Relaxed surfaces of Ba3AlO3NH2 (Pnma)

Miller indices refer to the conventional cell with roughly a = 10.6 Å, b = 8.2 Å, c = 7.3 Å. A slab's termination, or an adsorbate's site, needn't be the most stable one. Unless it was free, the lattice is the bulk crystal's, which may come from another functional.

A (010) slab (8 Al, 24 Ba, 16 H, 8 N and 24 O atoms), relaxed in r2SCAN+rVV10:
80
Lattice="7.3656 0 0 0 10.4804 0 0 0 31.928" pbc="T T F"
Ba 6.303 3.569 7.899
Ba 4.746 8.809 7.899
O 6.082 0.634 8.255
O 4.966 5.874 8.255
H 2.976 0.631 8.94
H 0.707 5.872 8.94
N 3.517 0.076 9.617
N 0.166 5.316 9.617
Al 5.102 1.075 9.655
O 4.819 2.843 9.704
Al 5.947 6.316 9.655
O 6.229 8.083 9.704
H 1.217 2.355 9.861
Ba 3.045 4.841 9.911
H 2.466 7.595 9.861
Ba 0.638 10.081 9.911
O 5.876 0.716 11.217
O 5.172 5.956 11.217
Ba 6.754 3.45 11.485
Ba 4.294 8.69 11.485
Ba 3.054 1.715 12.005
Ba 0.629 6.956 12.005
O 2.347 4.477 12.391
O 1.336 9.718 12.391
O 1.116 2.36 13.845
O 2.566 7.601 13.845
Ba 6.731 0.449 13.906
H 5.047 2.907 13.881
Al 1.472 4.099 13.879
H 6.484 4.356 13.863
N 7.23 5.056 13.883
Ba 4.317 5.689 13.906
H 6.001 8.147 13.881
Al 2.211 9.339 13.879
H 4.564 9.596 13.863
N 3.818 10.296 13.883
O 2.334 4.433 15.381
O 1.349 9.674 15.381
Ba 3.074 1.77 15.645
Ba 0.609 7.01 15.645
Ba 6.757 3.471 16.283
Ba 4.292 8.711 16.283
O 6.017 0.807 16.547
O 5.032 6.047 16.547
N 3.548 0.184 18.045
Al 5.155 1.141 18.049
H 1.365 2.333 18.047
Ba 3.049 4.791 18.022
N 0.135 5.424 18.045
Al 5.893 6.381 18.049
H 2.318 7.574 18.047
Ba 0.634 10.032 18.022
H 2.801 0.884 18.065
O 4.799 2.88 18.083
H 0.881 6.124 18.065
O 6.249 8.12 18.083
O 6.029 0.763 19.537
O 5.019 6.003 19.537
Ba 6.737 3.525 19.923
Ba 4.312 8.765 19.923
Ba 3.072 1.791 20.443
Ba 0.611 7.031 20.443
O 2.193 4.524 20.711
O 1.489 9.765 20.711
Ba 6.727 0.399 22.017
Ba 4.321 5.64 22.017
H 4.899 2.886 22.067
H 6.149 8.126 22.067
O 1.136 2.398 22.224
O 2.546 7.638 22.224
Al 1.419 4.165 22.273
N 7.2 5.164 22.311
Al 2.264 9.405 22.273
N 3.849 10.404 22.311
H 6.658 4.609 22.988
H 4.39 9.849 22.988
O 2.399 4.607 23.673
O 1.284 9.847 23.673
Ba 2.62 1.672 24.029
Ba 1.063 6.912 24.029

A (011) slab (8 Al, 24 Ba, 16 H, 8 N and 24 O atoms), relaxed in r2SCAN+rVV10:
80
Lattice="10.4804 0 0 0 11.1422 0 0 0 26.1357" pbc="T T F"
H 10.253 2.178 7.774
H 5.468 7.749 7.774
H 3.091 1.262 7.966
H 2.149 6.833 7.966
Ba 2.059 4.085 8.235
Ba 3.181 9.656 8.235
Ba 5.67 1.755 8.706
Ba 10.051 7.327 8.706
N 10.448 2.289 8.771
N 5.273 7.86 8.771
O 4.539 4.113 8.992
O 0.701 9.684 8.992
O 9.555 5.047 9.718
O 6.165 10.618 9.718
Ba 8.899 0.059 9.846
O 7.593 2.949 9.786
Ba 6.821 5.63 9.846
O 8.128 8.52 9.786
Al 9.344 3.293 9.862
Al 6.377 8.864 9.862
Ba 1.703 1.388 10.576
Ba 3.538 6.959 10.576
Al 4.137 3.707 10.655
Al 1.103 9.278 10.655
O 2.394 4.01 10.801
O 2.846 9.581 10.801
O 4.448 2.004 10.989
O 0.792 7.575 10.989
O 9.795 2.685 11.505
O 5.926 8.256 11.505
N 5.094 4.796 11.805
N 0.146 10.368 11.805
Ba 0.426 5.093 12.14
Ba 4.815 10.664 12.14
Ba 7.102 2.971 12.362
H 4.392 5.268 12.383
Ba 8.619 8.542 12.362
H 0.848 10.839 12.383
H 7.561 0.045 12.727
H 8.16 5.616 12.727
H 2.32 0.657 13.408
H 2.92 6.228 13.408
H 6.089 1.006 13.753
Ba 3.378 3.302 13.774
H 9.632 6.577 13.753
Ba 1.862 8.873 13.774
Ba 10.055 1.18 13.995
Ba 5.666 6.751 13.995
N 5.386 1.477 14.331
N 10.334 7.048 14.331
O 0.686 3.588 14.63
O 4.555 9.159 14.63
O 6.032 4.27 15.147
O 9.688 9.841 15.147
O 8.086 2.264 15.335
O 7.634 7.835 15.335
Al 6.344 2.567 15.481
Al 9.377 8.138 15.481
Ba 8.778 4.885 15.56
Ba 6.943 10.456 15.56
Ba 3.659 0.643 16.289
Al 1.136 2.98 16.274
O 2.888 3.324 16.35
Ba 1.581 6.214 16.289
Al 4.104 8.552 16.274
O 2.352 8.895 16.35
O 0.925 1.226 16.417
O 4.315 6.797 16.417
O 5.941 2.16 17.144
O 9.78 7.732 17.144
N 0.033 3.984 17.365
Ba 4.811 4.518 17.43
N 5.208 9.555 17.365
Ba 0.429 10.089 17.43
Ba 8.421 2.188 17.901
Ba 7.299 7.759 17.901
H 7.389 5.011 18.17
H 8.332 10.582 18.17
H 0.228 4.095 18.362
H 5.013 9.667 18.362

A (021) slab (12 Al, 36 Ba, 24 H, 12 N and 36 O atoms), relaxed in r2SCAN+rVV10 with the first 56 atoms held:
120
Lattice="10.4804 0 0 0 16.9384 0 0 0 29.2157" pbc="T T F"
O 0.784 2.96 12.159
Ba 8.701 13.344 12.227
H 6.109 0.247 12.345
O 2.377 8.551 12.251
Ba 10.037 0.501 12.489
O 6.024 3.787 12.629
N 5.407 0.895 12.713
Ba 8.701 4.582 12.742
Ba 1.78 5.951 12.838
N 5.074 9.637 12.867
O 4.456 6.745 12.952
Ba 0.444 10.031 13.091
H 4.371 10.285 13.235
O 8.103 1.982 13.329
O 9.697 7.572 13.421
Ba 1.78 14.127 13.353
Al 6.363 2.296 13.508
H 8.156 10.686 13.463
Al 1.123 2.97 13.89
H 2.915 11.518 13.935
Ba 7.02 8.077 14.045
O 4.456 14.632 13.977
O 2.863 3.285 14.069
H 9.612 11.919 14.163
Ba 5.684 12.173 14.307
O 9.697 15.459 14.446
N 10.314 12.567 14.53
Ba 7.02 16.254 14.56
Ba 3.461 0.684 14.655
N 0.166 4.371 14.685
O 0.784 1.479 14.769
Ba 4.796 4.765 14.909
H 0.869 5.019 15.053
O 7.618 13.654 15.147
O 6.024 2.306 15.239
Ba 3.461 8.861 15.171
H 7.565 5.42 15.281
Al 9.358 13.968 15.325
Al 4.118 14.643 15.708
H 2.325 6.252 15.753
O 0.784 9.366 15.795
Ba 8.701 2.811 15.862
O 2.377 14.957 15.887
H 6.109 6.653 15.98
Ba 10.037 6.907 16.125
N 5.407 7.301 16.348
O 6.024 10.193 16.264
Ba 8.701 10.988 16.378
Ba 1.78 12.357 16.473
N 5.074 16.043 16.503
O 4.456 13.151 16.587
Ba 0.444 16.437 16.727
H 4.371 16.691 16.871
Ba 1.78 3.595 16.989
O 8.103 8.387 16.965
O 9.697 13.978 17.056
Ba 3.696 13.508 8.09
H 5.349 10.998 8.209
O 0.606 13.404 8.544
H 2.072 10.102 8.756
Ba 8.8 14.783 8.904
N 5.219 11.53 9.069
O 5.921 14.381 9.083
Ba 10.109 11.017 9.152
O 8.095 12.545 9.689
Ba 2 7.68 9.765
Al 6.333 12.808 9.797
H 10.211 5.753 10.112
Al 1.103 13.618 10.222
H 3.116 5.039 10.354
O 4.508 8.07 10.416
O 2.869 13.796 10.383
Ba 6.826 9.774 10.805
H 0.731 15.779 10.753
Ba 5.66 5.755 10.92
O 9.539 9.184 10.886
N 10.422 6.277 10.964
Ba 3.409 11.225 10.989
N 0.105 14.995 10.982
O 0.728 12.138 11.165
O 5.978 12.736 11.546
Ba 4.843 15.224 11.464
Ba 3.37 2.554 11.617
O 7.562 7.214 11.625
Al 9.317 7.583 11.645
H 7.568 15.713 11.735
Al 4.117 8.244 12.113
H 2.404 16.894 12.193
H 8.077 0.044 17.022
Al 6.364 8.694 17.102
H 2.912 1.226 17.481
Al 1.163 9.356 17.571
O 2.918 9.725 17.591
Ba 7.11 14.384 17.599
O 4.503 4.202 17.67
Ba 5.638 1.714 17.752
O 9.753 4.8 18.051
N 10.375 1.943 18.234
Ba 7.072 5.714 18.226
O 0.942 7.754 18.33
N 0.059 10.662 18.252
Ba 4.82 11.184 18.296
Ba 3.654 7.164 18.411
H 9.75 1.159 18.463
O 7.612 3.142 18.832
O 5.972 8.868 18.8
H 7.365 11.899 18.862
Al 9.377 3.32 18.994
H 0.269 11.185 19.104
Al 4.147 4.13 19.418
O 2.385 4.393 19.527
Ba 8.481 9.258 19.45
O 4.559 2.557 20.132
N 5.261 5.408 20.147
Ba 0.372 5.922 20.064
Ba 1.681 2.156 20.312
H 8.409 6.837 20.46
O 9.875 3.535 20.671
H 5.131 5.941 21.006
Ba 6.785 3.43 21.125

A (100) slab (4 Al, 12 Ba, 8 H, 4 N and 12 O atoms), relaxed in r2SCAN+rVV10 with the first 16 atoms held:
40
Lattice="7.3656 0 0 0 8.3604 0 0 0 25.9475" pbc="T T F"
Ba 3.064 4.477 11.194
Ba 3.064 8.064 11.194
Al 5.136 2.09 11.851
H 2.781 2.09 12.105
O 6 0.59 12.19
O 6 3.591 12.19
Ba 6.756 6.27 12.53
N 3.526 2.09 12.807
N 3.84 6.27 13.14
Ba 0.61 2.09 13.417
O 1.366 4.77 13.758
H 4.585 6.27 13.843
O 1.366 7.771 13.758
Al 2.229 6.27 14.096
Ba 4.302 0.296 14.753
Ba 4.302 3.884 14.753
H 7.143 6.27 6.99
N 7.273 6.27 8
Ba 2.904 2.09 8.333
O 2.343 4.626 8.712
Al 1.599 6.27 8.744
O 2.343 7.915 8.712
Ba 6.702 4.232 9.547
Ba 6.702 8.308 9.547
O 4.719 2.09 10.056
H 1.241 2.09 10.388
H 5.1 6.27 10.359
O 1.025 6.27 10.53
O 6.341 2.09 15.418
H 2.266 2.09 15.589
H 6.125 6.27 15.56
O 2.647 6.27 15.891
Ba 0.663 0.052 16.401
Ba 0.663 4.128 16.401
O 5.022 0.446 17.235
Al 5.767 2.09 17.204
O 5.022 3.735 17.235
Ba 4.462 6.27 17.615
N 0.093 2.09 17.947
H 0.222 2.09 18.958

A (011) slab (12 Al, 36 Ba, 24 H, 12 N and 36 O atoms), relaxed in r2SCAN+rVV10 with the first 56 atoms held:
120
Lattice="10.4804 0 0 0 11.1422 0 0 0 31.6624" pbc="T T F"
Ba 0.444 5.108 12.144
Ba 4.796 10.679 12.144
Ba 7.02 2.95 12.408
H 4.371 5.301 12.363
Ba 8.701 8.521 12.408
H 0.869 10.872 12.363
H 7.565 0.035 12.709
H 8.156 5.606 12.709
H 2.325 0.667 13.427
H 2.915 6.238 13.427
Ba 3.461 3.323 13.728
Ba 1.78 8.894 13.728
H 6.109 0.972 13.773
H 9.612 6.543 13.773
Ba 10.037 1.165 13.992
Ba 5.684 6.736 13.992
N 5.407 1.465 14.332
N 10.314 7.036 14.332
O 0.784 3.597 14.483
O 4.456 9.168 14.483
O 6.024 4.226 15.196
O 9.697 9.797 15.196
O 8.103 2.29 15.269
O 7.618 7.861 15.269
Al 6.363 2.529 15.54
Al 9.358 8.1 15.54
Ba 8.701 4.94 15.563
Ba 7.02 10.511 15.563
Ba 3.461 0.631 16.1
Al 1.123 3.042 16.122
Ba 1.78 6.203 16.1
Al 4.118 8.613 16.122
O 2.863 3.281 16.393
O 2.377 8.852 16.393
O 0.784 1.345 16.466
O 4.456 6.917 16.466
O 6.024 1.974 17.18
O 9.697 7.545 17.18
N 0.166 4.106 17.331
N 5.074 9.678 17.331
Ba 4.796 4.406 17.671
Ba 0.444 9.977 17.671
Ba 8.701 2.248 17.934
H 0.869 4.599 17.89
Ba 7.02 7.819 17.934
H 4.371 10.17 17.89
H 7.565 4.904 18.236
H 8.156 10.475 18.236
H 2.325 5.536 18.953
H 2.915 11.107 18.953
H 9.612 0.27 19.3
Ba 1.78 2.621 19.255
H 6.109 5.841 19.3
Ba 3.461 8.192 19.255
Ba 5.684 0.463 19.519
Ba 10.037 6.034 19.519
H 10.236 2.203 7.775
H 5.485 7.774 7.775
H 3.092 1.286 7.976
H 2.148 6.857 7.976
Ba 2.047 4.109 8.23
Ba 3.193 9.68 8.23
Ba 5.675 1.774 8.715
Ba 10.045 7.346 8.715
N 10.434 2.31 8.772
N 5.287 7.881 8.772
O 4.538 4.129 8.982
O 0.702 9.7 8.982
O 9.557 5.06 9.728
O 6.164 10.631 9.728
O 7.579 2.968 9.809
O 8.141 8.539 9.809
Ba 8.877 0.076 9.875
Al 9.332 3.304 9.881
Ba 6.843 5.647 9.875
Al 6.388 8.875 9.881
Ba 1.68 1.425 10.574
Al 4.134 3.734 10.64
Ba 3.56 6.997 10.574
Al 1.106 9.305 10.64
O 2.395 4.035 10.789
O 2.845 9.606 10.789
O 4.449 2.041 11.018
O 0.791 7.612 11.018
O 9.801 2.673 11.506
O 5.92 8.244 11.506
N 5.081 4.81 11.817
N 0.159 10.381 11.817
N 10.322 0.761 19.846
N 5.399 6.333 19.846
O 4.561 2.899 20.157
O 0.68 8.47 20.157
O 9.689 3.53 20.644
O 6.031 9.101 20.644
O 7.635 1.537 20.873
O 8.086 7.108 20.873
Al 9.374 1.837 21.022
Al 6.347 7.408 21.022
Ba 6.921 4.146 21.088
Ba 8.8 9.717 21.088
Al 4.092 2.267 21.781
Ba 3.637 5.495 21.787
Al 1.148 7.838 21.781
Ba 1.603 11.067 21.787
O 4.316 0.511 21.935
O 2.339 2.603 21.853
O 0.924 6.082 21.935
O 2.901 8.174 21.853
O 9.778 1.442 22.68
O 5.942 7.013 22.68
N 5.194 3.261 22.89
Ba 0.435 3.797 22.948
N 0.046 8.832 22.89
Ba 4.805 9.368 22.948
Ba 7.287 1.462 23.432
Ba 8.434 7.033 23.432
H 8.332 4.285 23.687
H 7.388 9.857 23.687
H 4.995 3.369 23.887
H 0.245 8.94 23.887
